Relaxed crystal structures

Li11P2S9Cl3 (P1), relaxed in r2SCAN+rVV10:
{"group": "P1", "cell": {"a": 6.975, "b": 6.884, "c": 9.799, "alpha": 87.91, "beta": 91.11, "gamma": 89.78}, "sites": [["Li", "1a", 0, 0.92, 0.24], ["Li", "1a", 0.1694, 0.7229, 0.0492], ["Li", "1a", 0.084, 0.0299, 0.7765], ["Li", "1a", 0.3016, 0.1683, 0.9978], ["Li", "1a", 0.8605, 0.3198, 0.0748], ["Li", "1a", 0.7132, 0.8737, 0.9353], ["Li", "1a", 0.5011, 0.3949, 0.7512], ["Li", "1a", 0.6753, 0.1754, 0.5659], ["Li", "1a", 0.829, 0.6076, 0.4438], ["Li", "1a", 0.3687, 0.8068, 0.5736], ["Li", "1a", 0.2956, 0.3795, 0.3409], ["P", "1a", 0.5096, 0.0075, 0.2584], ["P", "1a", 0.0046, 0.5164, 0.752], ["S", "1a", 0.7388, -0.0409, 0.3904], ["S", "1a", 0.2724, 0.0198, 0.3791], ["S", "1a", 0.4961, 0.7923, 0.1234], ["S", "1a", 0.5295, 0.2784, 0.1652], ["S", "1a", 0.2417, 0.4949, 0.8797], ["S", "1a", 0.768, 0.529, 0.8723], ["S", "1a", -0.0038, 0.2944, 0.6196], ["S", "1a", 0.0239, 0.7636, 0.6313], ["S", "1a", 0.0019, 0.0198, 0.0076], ["Cl", "1a", 0.4861, 0.0411, 0.755], ["Cl", "1a", 0.0208, 0.5449, 0.2434], ["Cl", "1a", 0.5122, 0.4932, 0.5197]]}

Rb5S2Cl (Pnma), relaxed in r2SCAN+rVV10:
{"group": "Pnma", "cell": {"a": 13.306, "b": 9.779, "c": 8.403}, "sites": [["S", "8d", 0.1703, 1.0031, 0.0596], ["Cl", "4c", 0.0049, 0.25, 0.545], ["Rb", "8d", 0.4054, 0.0224, 0.1936], ["Rb", "4c", 0.2032, 0.25, 0.3349], ["Rb", "4c", 0.4999, 0.25, 0.538], ["Rb", "4c", 0.2793, 0.25, 0.821]]}

Rb5S2Cl (P21/c), relaxed in r2SCAN+rVV10:
{"group": "P2_1/c", "cell": {"a": 9.78, "b": 8.497, "c": 13.642, "beta": 90.06}, "sites": [["S", "4e", 0.0031, 0.0336, 0.173], ["S", "4e", 0.2581, 0.5611, 0.0075], ["Cl", "4e", 0.4963, 0.0353, 0.1695], ["Rb", "4e", 0.0287, 0.165, 0.4056], ["Rb", "4e", 0.4673, 0.1651, 0.398], ["Rb", "4e", 0.223, 0.3293, 0.192], ["Rb", "4e", 0.2307, 0.5503, 0.5009], ["Rb", "4e", 0.2325, 0.8022, 0.2812]]}

Cs5S2Cl (P21/c), relaxed in r2SCAN+rVV10:
{"group": "P2_1/c", "cell": {"a": 10.386, "b": 8.827, "c": 13.89, "beta": 89.78}, "sites": [["S", "4e", 0.0048, 0.0529, 0.1703], ["S", "4e", 0.2594, 0.5674, 0.0105], ["Cl", "4e", 0.4922, 0.0619, 0.1672], ["Cs", "4e", 0.0307, 0.1761, 0.4149], ["Cs", "4e", 0.4646, 0.1856, 0.4112], ["Cs", "4e", 0.2279, 0.3412, 0.1998], ["Cs", "4e", 0.2334, 0.5445, 0.499], ["Cs", "4e", 0.2342, 0.8148, 0.2757]]}

Cs5S2Cl (P212121), relaxed in r2SCAN+rVV10:
{"group": "P2_12_12_1", "cell": {"a": 13.807, "b": 10.427, "c": 8.803}, "sites": [["S", "4a", 0.1605, 0.0068, 0.3128], ["S", "4a", 0.0109, 0.2468, 0.8159], ["Cl", "4a", 0.1774, 0.4935, 0.3092], ["Cs", "4a", 0.4064, 0.0339, 0.4283], ["Cs", "4a", 0.4284, 0.469, 0.442], ["Cs", "4a", 0.2032, 0.2393, 0.5956], ["Cs", "4a", 0.4978, 0.2531, 0.7974], ["Cs", "4a", 0.2746, 0.234, 0.0702]]}

Rb5S2Cl (P212121), relaxed in r2SCAN+rVV10:
{"group": "P2_12_12_1", "cell": {"a": 13.37, "b": 9.892, "c": 8.4}, "sites": [["S", "4a", 0.1574, 0.0032, 0.2996], ["S", "4a", 0.0074, 0.2449, 0.8061], ["Cl", "4a", 0.1847, 0.495, 0.2961], ["Rb", "4a", 0.3971, 0.031, 0.4155], ["Rb", "4a", 0.4291, 0.4742, 0.4433], ["Rb", "4a", 0.1994, 0.2391, 0.5854], ["Rb", "4a", 0.4972, 0.2588, 0.8033], ["Rb", "4a", 0.2771, 0.2353, 0.0639]]}

Cs5S2Cl (Pna21), relaxed in r2SCAN+rVV10:
{"group": "Pna2_1", "cell": {"a": 13.923, "b": 8.831, "c": 10.308}, "sites": [["S", "4a", 0.1696, 0.0528, 0.005], ["S", "4a", 0.0109, 0.569, 0.2435], ["Cl", "4a", 0.1699, 0.0579, 0.4939], ["Cs", "4a", 0.4125, 0.1779, 0.0302], ["Cs", "4a", 0.411, 0.183, 0.4615], ["Cs", "4a", 0.1987, 0.3418, 0.2458], ["Cs", "4a", 0.4995, 0.5462, 0.2495], ["Cs", "4a", 0.2765, 0.8153, 0.2519]]}

Cs5S2Cl (P212121), relaxed in r2SCAN:
{"group": "P2_12_12_1", "cell": {"a": 14.249, "b": 10.43, "c": 8.968}, "sites": [["S", "4a", 0.1616, 0.0035, 0.3017], ["S", "4a", 0.009, 0.2456, 0.8134], ["Cl", "4a", 0.181, 0.4957, 0.2966], ["Cs", "4a", 0.4, 0.0333, 0.421], ["Cs", "4a", 0.4226, 0.4713, 0.4345], ["Cs", "4a", 0.1967, 0.2359, 0.59], ["Cs", "4a", 0.4987, 0.2559, 0.8012], ["Cs", "4a", 0.279, 0.2324, 0.0663]]}

Cs5S2Cl (I4/mcm), relaxed in r2SCAN+rVV10:
{"group": "I4/mcm", "cell": {"a": 9.491, "c": 13.685}, "sites": [["S", "8h", 0.1548, 0.6548, 0], ["Cl", "4a", 0, 0, 0.25], ["Cs", "4c", 0, 0, 0], ["Cs", "16l", 0.1481, 0.6481, 0.3577]]}
